Relaxed structures: HfRu on amorphous HfSiO4

The learned potential PET-MAD made the oxide and the electrode by melting and quenching. DFT then relaxed the atoms toward forces of 0.1 eV/Å.

A periodic stack of oxide and electrode (Hf53O76Ru33Si19), relaxed in r2SCAN:
181
Lattice="10.5 0 0 0 10.5 0 0 0 26.8494" pbc="T T T"
O 7.158 7.265 0.251
O 6.281 2.185 0.428
O 1.591 9.195 0.744
O 5.378 9.293 0.778
Si 10.072 1.713 0.906
O 5.875 4.891 1.008
Hf 9.945 8.498 1.094
O 0.363 6.704 1.249
O 3.88 6.736 1.294
Si 6.679 8.433 1.25
O 8.041 9.357 1.387
O 3.3 0.74 1.52
O 3.234 4.177 1.536
Hf 5.358 0.795 1.556
O 0.953 1.633 1.745
Hf 7.444 3.598 1.651
Si 4.413 5.293 1.732
O 8.753 1.84 1.864
O 9.086 4.722 1.873
Si 10.026 5.935 2.392
Hf 2.941 2.488 2.526
Hf 1.776 10.156 2.519
O 8.982 7.22 2.641
O 6.431 7.74 2.719
O 10.302 9.835 2.685
O 4.797 2.337 2.759
O 6.51 0.323 3
O 4.783 5.373 3.297
Hf 8.396 0.1 3.418
O 7.087 3.815 3.541
Si 7.726 7.55 3.671
O 2.558 8.739 3.654
O 0.362 5.791 3.767
O 2.359 1.047 4.066
O 8.106 8.892 4.422
O 7.648 6.243 4.603
Si 7.087 4.754 4.841
Si 4.408 5.663 4.818
O 8.507 1.069 5.09
O 2.973 5.011 5.142
O 4.383 7.282 5.07
Si 3.141 8.346 5.106
Si 2.849 0.763 5.629
O 5.65 4.916 5.594
Hf 1.191 5.708 5.565
O 0.374 3.87 5.707
O 3.711 9.769 5.751
O 8.123 4.041 5.904
O 3.896 1.92 5.976
O 1.961 7.626 5.988
O 1.609 0.591 6.625
Si 9.619 4.209 6.626
Hf 7.925 1.849 6.774
O 9.958 5.724 7.112
O 9.372 3.039 7.706
Hf 5.312 9.534 7.696
Hf 4.644 2.416 7.76
Ru 2.278 7.304 8.155
Ru 5.964 4.549 8.464
Ru 4.922 7.104 8.452
Hf 1.594 0.315 8.636
Ru 6.763 1.054 8.802
Hf 3.29 4.97 9.125
Hf 0.159 6.297 9.066
Ru 4.183 0.492 9.503
Hf 8.861 9.806 9.475
Hf 8.926 2.597 9.7
Ru 2.748 2.462 10.014
Ru 0.932 8.764 10.053
Ru 6.382 9.09 10.06
Hf 3.652 8.564 10.286
Hf 5.673 3.218 10.543
Ru 0.951 4.16 10.576
Hf 6.233 6.403 10.612
Ru 0.27 1.222 10.734
Ru 8.92 7.343 11.005
Ru 8.283 4.55 11.341
Ru 7.951 0.793 11.436
Ru 3.357 6.19 11.371
Hf 5.38 0.302 11.961
Hf 2.367 0.621 12.067
Hf 0.835 6.227 12.207
Hf 10.257 9.347 12.324
Hf 3.029 3.819 12.393
Hf 7.44 8.785 12.549
Ru 5.024 7.985 12.642
Hf 10.226 3.133 12.655
Ru 2.253 8.498 12.711
Ru 5.533 5.085 12.765
Hf 7.142 2.896 13.254
Hf 8.661 5.914 13.516
Ru 4.581 1.758 13.885
Ru 8.564 0.796 13.971
Ru 0.633 0.477 14.092
Ru 3.306 6.327 14.123
Ru 0.509 4.926 14.596
Hf 3.71 9.577 14.724
Hf 4.669 4.067 15.006
Hf 5.912 6.985 14.975
Ru 6.37 9.726 15.029
Hf 1.139 7.794 15.07
Ru 7.339 4.691 15.37
Hf 8.786 9.011 15.361
Hf 2.157 2.149 15.469
Hf 9.541 2.784 15.665
Hf 6.519 1.906 16.177
Hf 2.741 5.646 16.651
Ru 1.062 10.274 16.685
Ru 4.183 0.606 16.752
Ru 4.327 8.004 16.803
Hf 9.594 5.804 16.86
Ru 8.632 0.481 17.011
Ru 3.855 3.273 17.277
Ru 0.908 3.8 17.328
Ru 7.439 7.359 17.327
Ru 1.152 7.486 17.611
Ru 8.298 3.406 17.73
Hf 6.01 4.807 17.663
Hf 6.354 9.688 17.843
Hf 0.35 1.556 18.221
Hf 2.937 9.465 18.348
Hf 9.605 8.904 18.367
Si 6.597 7.014 19.548
O 5.945 5.434 19.601
O 6.755 9.823 19.792
O 3.748 10.203 20.262
O 5.294 7.603 20.5
O 9.631 8.804 20.557
O 7.637 3.026 20.842
O 2.378 5.461 20.826
O 7.742 6.838 20.795
Hf 4.381 5.627 20.979
O 10.308 6.355 21.32
Si 9.12 7.427 21.275
Hf 5.592 9.722 21.28
O 1.482 9.888 21.326
Si 2.829 0.23 21.498
O 5.791 1.205 21.648
O 5.097 3.831 21.574
Si 6.265 2.734 21.725
O 2.444 1.766 21.75
Si 1.086 5.447 21.781
O 0.409 3.922 21.894
O 10 1.293 22.069
Hf 9.043 2.961 22.219
Hf 10.389 9.762 22.417
O 4.342 6.232 22.796
O 8.986 8.118 22.828
O 3.767 10.214 22.797
O 6.519 8.961 22.872
O 7.106 2.888 23.216
Hf 1.408 2.514 23.269
O 1.516 5.926 23.268
O 1.022 8.666 23.717
Si 7.594 8.27 23.818
O 2.716 3.627 23.992
O 9.853 3.183 24.163
O 10.07 0.092 24.322
Si 3.665 0.293 24.349
O 7.386 6.761 24.3
O 2.134 0.939 24.42
Hf 3.695 5.329 24.365
O 4.867 1.261 24.75
Hf 0.777 6.913 24.922
O 7.923 9.304 25.04
O 5.337 4.31 25.067
Hf 6.34 2.518 25.192
O 7.946 1.363 25.347
Si 8.86 0.089 25.39
O 3.413 9.6 25.421
O 10.053 5.416 25.536
O 4.842 6.855 25.493
Hf 1.237 9.699 25.538
Si 9.5 3.933 25.598
O 2.449 6.172 25.738
Hf 6.552 5.882 25.864
O 7.869 4.061 25.996
O 10.148 8.348 25.967
Hf 3.419 7.803 26.559
O 10.164 2.947 26.716
O 9.872 0.29 26.799

A periodic stack of oxide and electrode (Hf53O76Ru33Si19), relaxed in r2SCAN:
181
Lattice="10.5 0 0 0 10.5 0 0 0 26.5228" pbc="T T T"
Hf 9.919 4.634 0.145
O 1.748 7.608 0.244
O 2.474 0.017 0.31
O 1.332 4.225 0.332
O 8.887 0.928 0.384
O 5.117 0.639 0.517
O 3.689 5.35 0.473
O 7.387 8.589 0.838
O 3.525 2.684 0.866
Si 2.777 4.148 1.024
Hf 5.582 9.214 1.004
Hf 1.105 9.377 1.09
Hf 8.574 7.231 1.548
Si 9.481 1.448 1.792
O 9.665 3.056 1.775
O 6.047 3.384 1.826
O 7.112 5.908 1.906
O 0.402 0.702 2.143
O 9.802 5.513 2.199
O 4.369 8.235 2.27
Hf 5.012 1.811 2.354
O 10.176 8.403 2.361
O 6.138 0.004 2.705
O 2.529 4.302 2.65
Si 6.57 4.627 2.729
O 8.484 1.057 2.995
O 2.205 9.535 3.059
O 3.045 1.764 3.363
Si 3.458 8.565 3.523
O 8.099 8.934 3.588
O 7.79 4.054 3.659
Hf 9.691 4.223 3.665
O 5.357 5.092 3.724
Si 7.464 10.458 3.651
Si 2.504 3.242 3.852
Si 9.702 8.693 3.916
Hf 1.362 0.621 4.076
O 5.475 2.097 4.237
O 0.941 2.808 4.23
O 2.807 7.325 4.344
O 4.288 9.462 4.602
O 10.351 9.996 4.593
O 9.939 7.356 4.726
O 3.401 3.803 5.074
O 7.333 0.303 5.203
Si 4.812 4.671 5.181
O 9.427 4.769 5.667
Si 3.01 6.876 5.905
O 2.322 0.102 5.967
Hf 6.194 1.657 6.045
O 5.965 3.916 6.045
O 4.368 6.002 5.999
Si 3.746 9.763 6.093
O 1.72 6.037 6.406
Hf 9.794 6.646 6.581
O 4.912 0.122 6.833
O 3.36 8.287 6.754
Hf 7.755 4.439 7.039
Ru 7.46 6.978 7.678
Hf 1.372 10.302 8.076
Hf 1.347 4.954 8.182
Hf 8.914 9.236 8.275
Ru 9.787 1.229 8.416
Ru 7.208 2.254 8.422
Hf 4.21 2.354 8.849
Hf 5.802 10.213 8.908
Ru 0.633 7.633 9.102
Ru 9.557 3.76 9.265
Hf 3.255 7.973 9.53
Hf 8.933 6.263 9.609
Ru 3.536 4.852 9.657
Ru 5.701 6.993 9.938
Ru 3.026 0.188 10.074
Hf 0.919 2.173 10.336
Hf 6.434 4.093 10.32
Ru 7.621 8.844 10.414
Hf 8.336 1.134 10.607
Ru 5.691 1.498 10.791
Hf 0.058 9.554 10.878
Hf 1.34 5.563 11.052
Hf 3.603 3.152 11.657
Hf 5.188 9.31 11.84
Ru 2.137 8.055 11.905
Hf 9.313 4.104 12.029
Hf 4.257 6.235 12.029
Hf 7.233 6.585 12.109
Ru 9.842 7.051 12.162
Hf 2.247 0.455 12.699
Ru 10.015 1.255 12.809
Ru 8.167 9.784 12.763
Ru 1.27 3.331 12.94
Ru 5.86 4.242 13.085
Ru 4.757 1.21 13.245
Hf 7.297 2.039 13.554
Ru 0.282 9.318 13.589
Ru 5.941 7.674 13.9
Hf 0.836 5.985 14.058
Hf 3.372 8.322 14.248
Hf 3.133 3.183 14.689
Ru 9.707 2.942 14.809
Hf 8.687 8.041 14.86
Hf 8.16 4.937 15.141
Hf 6.15 10.117 15.079
Ru 8.879 0.227 15.307
Hf 4.93 5.672 15.273
Hf 0.967 0.967 15.449
Ru 3.57 0.215 15.543
Ru 5.488 2.558 15.746
Ru 1.215 8.756 15.822
Ru 2.416 6.399 16.201
Ru 10.172 6.665 16.493
Hf 7.834 2.172 16.722
Ru 6.422 7.497 16.663
Hf 0.594 4.161 16.751
Ru 2.583 2.278 17.114
Ru 3.64 4.489 17.144
Ru 6.298 4.604 17.191
Hf 3.898 8.541 17.224
Ru 7.171 9.798 17.361
Ru 10.261 1.731 17.511
Hf 10.02 9.445 17.631
Hf 4.934 1.022 17.719
Ru 2.173 10.279 17.888
Hf 8.095 6.207 18.051
O 0.339 1.565 19.604
O 0.645 9.511 19.554
O 8.021 5.355 20.103
O 5 2.934 20.283
O 10.412 4.154 20.304
O 10.095 6.85 20.3
Si 0.728 2.817 20.634
O 2.325 2.976 20.565
Hf 6.074 4.614 20.569
Si 0.277 0.274 20.665
Si 9.49 5.432 20.785
O 9.326 10.114 21.047
Si 3.754 2.523 21.22
O 4.742 5.896 21.202
Hf 0.759 8.115 21.337
O 2.791 8.297 21.451
O 3.734 0.943 21.59
O 1.291 10.154 21.835
O 0.203 1.809 21.858
O 1.479 6.229 22.205
O 6.832 4.277 22.368
O 9.525 5.349 22.418
Hf 3.527 6.744 22.453
O 3.873 3.424 22.564
O 7.398 8.101 22.559
O 7.015 0.491 22.656
Hf 8.565 9.697 22.759
Hf 3.212 9.986 22.769
O 1.071 3.759 23.004
Si 0.505 5.239 23.118
O 10.214 8.315 23.131
O 4.753 8.369 23.101
Si 6.265 8.075 23.708
Hf 0.825 1.961 23.849
Si 6.381 0.475 24.125
O 9.533 0.548 24.12
Si 3.766 3.851 24.11
O 3.463 5.475 24.136
O 2.19 0.504 24.176
O 4.769 0.588 24.225
O 2.337 7.878 24.217
Hf 6.807 4.688 24.287
O 6.237 6.603 24.384
O 6.763 9.405 24.618
O 0.393 5.679 24.661
O 2.672 2.875 24.822
O 5.198 3.657 24.83
O 7.279 1.536 25.017
Hf 0.398 7.755 25.034
O 10.043 2.603 25.318
Si 8.879 1.413 25.367
O 8.239 4.394 25.554
Hf 3.36 6.921 25.825
Hf 3.557 1.237 25.855
O 4.677 8.277 26.043
O 10.411 9.329 26.081
O 9.524 6.705 26.429

A periodic stack of oxide and electrode (Hf53O76Ru33Si19), relaxed in r2SCAN:
181
Lattice="10.5 0 0 0 10.5 0 0 0 25.7965" pbc="T T T"
O 6.262 2.621 0.001
Hf 7.793 3.713 0.372
O 7.678 10.483 0.432
Hf 0.533 2.699 0.547
O 2.889 6.3 0.465
Hf 9.514 7.351 0.454
Si 1.725 9.724 0.618
O 0.547 8.637 0.742
Si 4.708 9.417 1.313
O 0.999 0.614 1.411
O 9.222 2.896 1.489
O 3.096 9.455 1.518
O 2.012 3.417 1.599
O 5.147 7.894 1.643
O 8.204 8.074 1.61
O 10.026 6.069 1.936
Hf 3.854 6.541 2.086
O 5.556 10.412 2.259
O 7.089 4.078 2.388
O 4.296 4.481 2.442
Hf 7.692 9.799 2.39
Si 3.047 3.324 2.821
O 9.546 10.084 2.945
Si 0.369 0.448 2.993
O 3.768 1.926 3.007
Si 5.782 4.459 3.273
O 7.354 1.272 3.498
Si 9.819 6.144 3.522
O 2.712 7.029 3.547
O 10.486 1.9 3.587
Hf 8.642 2.766 3.629
O 5.773 6.071 3.64
O 1.543 10.198 3.788
O 6.879 8.644 3.866
Hf 5.297 1.122 4.014
O 8.306 6.346 4.03
O 2.333 3.838 4.162
O 10.32 4.686 4.18
O 0.188 7.328 4.232
Si 6.92 7.133 4.337
O 5.475 3.373 4.396
O 4.122 10.069 4.553
Si 1.696 7.157 4.78
Si 2.598 9.99 4.969
O 7.856 3.572 5.238
Si 1.156 4.346 5.159
O 2.169 8.48 5.634
O 1.707 5.816 5.69
O 6.675 7.106 5.943
O 5.626 1.387 6.057
O 2.23 0.407 6.243
O 0.828 3.389 6.386
Hf 6.168 3.371 6.482
O 3.966 3.416 6.758
Ru 8.67 2.544 6.998
Hf 8.31 7.346 7.401
Hf 3.113 1.698 7.606
Hf 5.223 7.564 7.573
Hf 1.671 9.281 7.766
Hf 6.134 0.699 8.01
Hf 3.864 4.719 8.306
Hf 0.328 3.205 8.441
Hf 9.238 0.423 8.583
Ru 9.077 5.454 8.933
Ru 7.031 8.857 8.919
Ru 4.025 9.632 8.895
Ru 6.223 5.852 9.05
Ru 10.152 8.541 9.236
Hf 7.859 3.075 9.294
Ru 1.319 0.75 9.443
Hf 0.99 6.33 9.392
Ru 3.398 6.893 9.704
Ru 5.343 3.035 9.815
Ru 2.41 3.529 10.098
Ru 7.139 0.47 10.45
Hf 3.957 1.022 10.551
Hf 8.216 7.287 10.729
Hf 5.266 8.21 10.91
Hf 2.048 8.911 10.935
Ru 9.973 2.156 10.984
Hf 9.805 4.737 11.36
Ru 7.179 4.865 11.414
Hf 4.497 5.03 11.497
Hf 9.534 10.125 11.702
Ru 1.814 5.772 11.954
Ru 1.808 0.764 12.145
Hf 6.659 2.281 12.139
Ru 10.424 7.719 12.334
Ru 4.002 2.622 12.591
Hf 1.399 3.26 12.728
Ru 7.178 9.076 12.671
Ru 3.356 7.536 12.966
Ru 8.393 6.282 13.313
Hf 4.453 10.147 13.408
Ru 10.056 1.256 13.779
Ru 6.185 4.312 13.938
Hf 5.908 6.994 13.954
Hf 1.306 9.401 14.019
Hf 8.753 3.535 14.182
Hf 0.396 5.928 14.459
Hf 7.524 0.526 14.615
Ru 2.399 1.671 14.709
Ru 5.258 1.865 14.727
Hf 3.539 4.498 14.67
Hf 8.944 8.377 14.973
Ru 0.608 3.472 15.489
Hf 3.5 7.629 15.74
Ru 5.558 9.491 15.688
Ru 7.794 5.795 15.793
Hf 10.222 0.834 16.232
Ru 6.863 3.318 16.314
Ru 5.108 5.395 16.377
Ru 0.786 8.887 16.405
Hf 3.207 0.25 16.495
Ru 4.418 2.668 16.841
Ru 1.782 6.099 16.77
Hf 6.533 7.582 17.138
Ru 8.212 9.579 17.142
Hf 9.226 4.183 17.201
Hf 6.215 0.804 17.595
Hf 2.19 3.615 17.566
Hf 9.917 7.255 18.011
O 9.735 5.244 18.907
Si 2.108 6.268 18.984
O 0.271 8.709 19.169
O 1.901 4.641 19.381
O 5.732 0.076 19.512
Si 7.74 8.728 19.608
O 3.041 0.05 19.916
O 8.656 7.354 19.871
O 8.669 10.103 20.146
O 7.183 4.836 20.185
O 4.439 8.271 20.25
Si 4.472 9.876 20.295
O 0.559 0.575 20.408
Si 10.269 9.669 20.361
O 2.287 2.556 20.599
O 2.179 6.703 20.634
Hf 8.87 5.509 20.704
Si 2.063 0.999 20.8
O 6.258 2.243 21.065
O 4.105 4.896 21.119
O 6.967 8.785 21.141
Hf 2.185 4.439 21.385
Hf 5.925 4.132 21.546
Hf 6.856 0.476 21.563
Hf 4.098 7.045 21.822
O 10.405 8.845 21.756
O 4.794 10.419 21.81
O 0.332 5.416 21.972
O 5.942 6.207 22.235
O 8.618 3.952 22.292
O 2.233 0.793 22.472
O 8.426 1.213 22.536
Hf 1.056 7.456 22.512
O 2.691 8.556 22.536
O 0.191 2.492 22.609
O 8.549 6.523 22.605
Hf 6.973 7.787 22.902
Si 9.108 2.542 22.971
O 2.696 5.997 23.1
O 2.45 3.405 23.204
Si 1.584 2.041 23.334
O 4.974 8.141 23.361
O 5.837 3.603 23.475
O 6.725 10.081 23.521
Hf 3.931 9.939 23.676
Hf 9.605 5.209 23.801
O 4.431 1.369 24.212
O 0.121 6.931 24.282
Si 5.091 2.772 24.646
O 9.015 3.028 24.57
O 1.226 1.676 24.84
Hf 2.586 4.976 24.818
O 7.672 8.21 24.832
O 2.357 9.83 24.952
Si 6.927 9.673 25.084
O 0.686 4.378 25.163
O 4.017 3.79 25.344
O 8.439 5.519 25.453
O 5.263 9.621 25.554

A periodic stack of oxide and electrode (Hf53O76Ru33Si19), relaxed in r2SCAN:
181
Lattice="10.5 0 0 0 10.5 0 0 0 26.2824" pbc="T T T"
O 8.726 2.433 0.04
Hf 4.188 2.329 0.196
O 3.269 0.241 0.325
Si 10.298 2.28 0.382
O 9.248 6.899 0.445
O 0.119 0.686 0.542
O 6.069 2.55 0.658
O 1.337 5.375 0.895
Si 7.573 3 1.035
O 7.745 4.58 1.066
O 6.741 7.823 1.109
Hf 0.428 7.117 1.346
O 9.54 9.095 1.561
O 3.038 2.679 1.743
O 1.475 9.254 1.728
Si 3.017 9.9 1.724
O 0.143 2.98 1.827
O 4.03 8.681 1.878
Si 0.124 10.25 1.868
O 3.605 5.539 1.952
Hf 7.941 6.244 2.054
Hf 1.915 4.094 2.336
O 7.932 2.22 2.48
O 6.346 10.488 2.46
O 9.814 6.28 2.875
O 3.098 0.401 2.97
O 0.036 0.573 3.213
Hf 5.551 8.712 3.183
Si 6.925 1.198 3.33
O 7.051 5.17 3.527
Si 3.461 6.056 3.522
O 1.854 6.594 3.483
O 7.427 7.82 3.613
Hf 9.967 2.375 3.994
O 0.798 3.934 4.043
O 4.617 7.036 3.963
O 5.944 2.084 4.227
O 3.2 4.585 4.239
O 8.054 0.577 4.373
Si 3.428 0.184 4.562
O 4.831 9.862 4.624
O 9.847 8.081 4.83
O 8.654 3.576 4.909
Hf 0.357 6.176 4.867
Si 7.52 4.731 4.986
Si 8.268 7.72 4.987
O 3.509 1.684 5.249
O 2.244 9.825 5.183
O 8.363 6.146 5.511
O 0.588 2.075 5.703
Hf 2.163 3.396 5.731
Si 7.97 10.479 5.893
O 6.321 4.302 6.032
O 7.63 8.844 6.003
Hf 5.375 2.316 6.13
Hf 0.71 9.129 6.148
O 9.515 0.059 6.318
O 0.938 4.915 6.386
O 6.804 0.806 6.665
O 3.881 3.606 6.904
Ru 1.22 6.878 7.419
Hf 10.471 1.403 7.762
Hf 5.372 4.992 7.936
Hf 10.461 4.75 8.343
Ru 3.23 10.482 8.415
Hf 8.465 8.366 8.635
Ru 0.857 9.336 8.618
Hf 3.489 2.547 8.846
Hf 3.353 7.608 8.763
Hf 6.767 0.867 8.889
Ru 8.598 2.979 8.854
Ru 5.91 7.322 9.331
Ru 9.156 0.029 9.74
Ru 5.951 3.178 9.725
Ru 0.815 2.892 9.808
Ru 2.273 5.143 9.762
Hf 7.685 5.505 10.034
Hf 0.655 7.21 10.264
Hf 1.61 0.621 10.49
Hf 4.421 10.116 10.663
Hf 4.62 5.018 11.018
Ru 8.629 7.83 11.039
Ru 9.919 4.891 11.217
Hf 8.657 2.206 11.259
Ru 3.374 7.41 11.383
Ru 6.956 10.191 11.419
Ru 3.255 2.703 11.453
Hf 6.038 7.657 12.002
Ru 7.112 4.276 12.289
Hf 5.67 2.058 12.445
Hf 1.681 4.704 12.448
Ru 2.054 9.416 12.396
Hf 9.831 9.884 12.473
Ru 0.444 2.119 12.579
Ru 0.617 7.276 12.874
Hf 8.575 6.505 13.282
Ru 4.525 9.526 13.348
Hf 2.777 1.076 13.552
Ru 3.74 4.086 13.949
Hf 9.294 3.736 13.966
Hf 3.527 7.02 14.117
Hf 7.039 10.394 14.217
Hf 6.137 5.055 14.549
Ru 9.425 1.12 14.597
Ru 6.46 7.669 14.684
Ru 9.142 8.677 14.808
Ru 7.12 2.56 14.916
Hf 1.29 9.219 14.97
Hf 0.627 6.166 15.222
Hf 1.398 3.026 15.495
Hf 4.694 2.218 15.637
Hf 4.511 9.431 16.001
Ru 8.565 5.867 16.099
Ru 2.409 0.644 16.477
Ru 2.482 7.517 16.543
Ru 10.351 0.302 16.65
Hf 3.549 5.054 16.625
Ru 9.425 2.829 16.74
Ru 7.224 9.384 16.785
Hf 6.422 6.884 17.136
Hf 9.595 8.108 17.244
Ru 6.074 4.023 17.337
Hf 7.395 1.446 17.399
Ru 0.834 4.813 17.364
Ru 3.096 2.627 17.707
Hf 8.327 4.508 18.579
Hf 0.786 2.596 18.701
O 10.235 8.516 19.319
Si 5.524 3.034 19.421
O 6.411 1.491 19.477
O 3.917 2.501 19.58
O 8.066 10.075 19.878
Si 9.543 9.701 20.297
Si 6.733 0.282 20.523
O 8.06 4.206 20.518
O 1.468 3.382 20.61
O 0.282 6.153 20.613
O 5.526 9.693 20.608
O 0.085 0.364 20.664
Si 0.426 7.721 20.66
O 5.451 3.391 21.127
O 1.706 8.537 21.117
Hf 3.327 2.982 21.445
O 9.666 8.537 21.578
O 3.065 5.2 21.791
O 3.023 1.013 21.863
O 4.381 7.606 21.88
O 7.148 0.746 21.994
Hf 0.913 4.833 22.033
Si 5.5 8.774 21.955
Hf 1.509 10.373 22.07
O 6.974 8.194 22.178
Hf 7.091 4.307 22.282
Si 4.125 6.156 22.587
O 5.509 5.445 22.885
O 8.425 5.701 22.9
O 10.214 3.574 23.017
O 2.141 3.312 23.219
Hf 8.513 7.561 23.195
O 5.16 9.801 23.201
O 0.821 6.61 23.27
O 0.692 1.031 23.476
O 7.057 2.906 23.673
Si 0.766 2.612 23.805
O 2.209 9.046 23.768
Hf 6.583 1.047 23.872
O 3.305 6.574 24.022
Si 1.854 7.454 24.157
O 9.645 8.608 24.542
O 4.68 1.28 24.716
Hf 3.837 9.934 24.723
O 7.221 7.651 24.92
O 7.545 10.488 25.217
O 0.697 2.81 25.433
O 3.53 3.955 25.645
O 4.834 8.583 25.609
O 1.794 7.385 25.791
Si 5.971 7.483 25.961
Hf 8.497 8.939 26.026
O 5.254 6.082 26.07
Hf 3.306 5.771 26.191

A periodic stack of oxide and electrode (Hf53O76Ru33Si19), relaxed in r2SCAN:
181
Lattice="10.5 0 0 0 10.5 0 0 0 27.2131" pbc="T T T"
O 4.686 2.391 0.129
O 9.373 7.412 0.073
O 2.96 0.34 0.197
O 0.939 9.306 0.206
Hf 7.535 5.86 0.291
O 6.107 4.557 0.629
O 3.735 8.061 0.552
O 9.183 2.549 0.793
Si 4.905 3.617 1.149
O 3.407 4.402 1.31
O 8.593 10.298 1.321
O 6.677 7.181 1.635
Hf 0.126 6.626 1.687
Hf 6.973 9.148 1.74
Si 1.139 9.796 1.785
O 2.264 6.472 1.939
O 5.164 9.781 1.889
O 0.638 0.776 2.054
O 8.829 5.719 2.123
Si 3.949 8.706 2.111
O 0.727 4.565 2.421
O 0.076 8.661 2.412
Hf 9.263 1.491 2.461
Si 2.313 4.922 2.493
O 2.547 9.418 2.488
O 5.257 3.188 2.637
O 7.392 1.769 3.192
O 4.421 7.738 3.319
O 7.81 8.512 3.495
Si 6.471 2.984 3.721
Hf 7.055 6.527 3.693
O 0.201 6.657 3.713
O 7.361 4.402 3.819
O 9.868 2.793 3.949
O 2.856 4.658 3.963
Hf 9.685 4.854 3.996
O 9.888 0.004 4.344
Hf 9.754 8.422 4.355
O 2.412 2.002 4.702
O 8.625 6.492 4.91
O 5.637 2.724 5.078
Hf 0.542 1.525 5.162
O 5.916 6.691 5.274
Si 2.203 5.118 5.437
Hf 4.119 7.72 5.42
O 2.422 6.688 5.46
O 0.597 4.686 5.615
O 4.775 9.558 5.824
Hf 3.848 2.521 5.873
O 0.281 8.365 6.124
O 1.462 0.203 6.362
O 3.086 4.239 6.462
O 2.838 8.827 7.092
Si 1.207 9.351 7.249
O 4.164 1.142 7.311
O 4.483 6.936 7.308
Hf 6.466 6.576 7.381
Si 4.317 9.929 7.368
Hf 10.473 3.998 7.765
Hf 9.936 7.257 7.808
Ru 0.592 1.475 7.889
Hf 8.883 0.288 7.997
Ru 6.013 4.364 8.854
Ru 7.751 8.375 8.887
Ru 8.413 5.407 9.01
Hf 3.311 7.599 8.952
Hf 5.203 1.434 9.226
Ru 5.514 9.291 9.245
Ru 8.425 2.466 9.251
Ru 0.163 9.32 9.319
Ru 1.728 3.394 9.685
Ru 1.011 6.231 9.693
Ru 2.789 10.31 9.817
Ru 4.039 4.326 10.299
Hf 6.078 6.545 10.577
Hf 0.384 1.267 10.69
Hf 7.882 0.212 10.848
Hf 9.933 4.415 10.86
Hf 9.173 7.512 10.861
Hf 6.882 3.41 11.06
Ru 3.788 2.004 11.33
Hf 1.689 8.494 11.499
Hf 4.591 9.719 11.657
Ru 3.329 6.292 11.766
Ru 6.966 8.649 12.203
Hf 1.885 3.692 12.326
Ru 9.022 2.432 12.405
Ru 7.728 5.574 12.402
Ru 9.912 9.693 12.386
Ru 2.17 0.338 12.633
Ru 6.196 1.259 12.621
Ru 0.31 6.483 12.654
Hf 4.778 4.291 12.923
Hf 5.393 7.078 13.602
Hf 8.56 7.673 14.025
Ru 8.396 0.238 14.137
Hf 0.33 1.511 14.096
Ru 3.408 8.901 14.141
Hf 3.88 1.56 14.17
Hf 9.936 4.557 14.23
Hf 2.39 6.227 14.269
Hf 7.314 2.762 14.6
Hf 6.088 9.912 14.675
Hf 0.818 9.076 14.756
Ru 2.328 3.621 15.032
Ru 7.091 5.378 15.107
Ru 10.067 6.66 15.935
Hf 4.754 4.593 16.065
Ru 5.264 7.777 16.258
Ru 8.123 8.876 16.42
Ru 5.796 1.424 16.536
Hf 8.912 0.827 16.591
Ru 0.544 2.615 16.557
Ru 9.044 4.051 16.644
Hf 3.473 9.938 16.563
Ru 2.311 7.518 16.671
Ru 1.014 0.219 16.805
Ru 3.472 2.124 16.797
Hf 1.393 5.159 16.988
Hf 7.5 6.552 17.464
Hf 0.009 8.574 17.784
Hf 7.06 3.363 17.867
Hf 6.309 9.628 17.881
Hf 4.248 6.768 18.324
O 8.117 6.873 19.61
O 9.936 8.959 19.888
O 7.345 3.84 20.118
O 4.402 5.656 20.26
Hf 6.448 5.708 20.285
Si 8.935 7.854 20.604
O 1.244 1.022 20.908
Hf 9.996 0.248 21.044
O 8.83 1.823 21.106
O 3.098 2.955 21.363
Si 8.273 3.314 21.39
O 8.014 8.906 21.491
O 1.386 5.469 21.61
O 9.823 7.001 21.612
O 9.477 4.362 21.696
Hf 3.216 4.871 21.675
Si 2.394 1.599 21.899
O 6.838 6.691 21.981
O 3.511 0.492 22.216
Si 10.389 5.613 22.194
O 5.466 8.969 22.256
Si 6.854 8.214 22.479
O 7.275 3.391 22.67
O 10.188 10.189 22.887
O 4.453 5.557 23.101
O 1.64 1.898 23.329
O 6.255 1.121 23.445
Hf 4.806 10.36 23.488
O 10.436 5.805 23.799
Si 6.598 2.623 23.927
O 2.675 4.147 23.947
O 7.225 8.437 24.069
O 5.228 3.383 24.38
Si 4.213 4.646 24.404
Si 0.144 9.954 24.402
Si 1.744 2.933 24.55
O 1.737 9.898 24.639
O 0.269 3.334 24.979
O 10.035 8.517 25.019
O 7.596 2.581 25.186
O 4.88 8.763 25.184
O 4.111 0.627 25.281
O 9.873 0.431 25.514
Si 6.426 8.261 25.492
Hf 0.006 6.567 25.584
O 2.045 7.398 25.721
O 2.477 2.527 25.932
O 4.076 5.275 25.865
O 6.585 6.759 26.024
Hf 9.221 3.048 26.127
Hf 2.947 9.313 26.104
O 8.955 5.032 26.262
Si 3.593 1.529 26.532
O 7.228 9.154 26.666
Hf 9.375 9.477 26.846
O 0.964 5.666 27.138
Hf 2.916 6.255 27.119
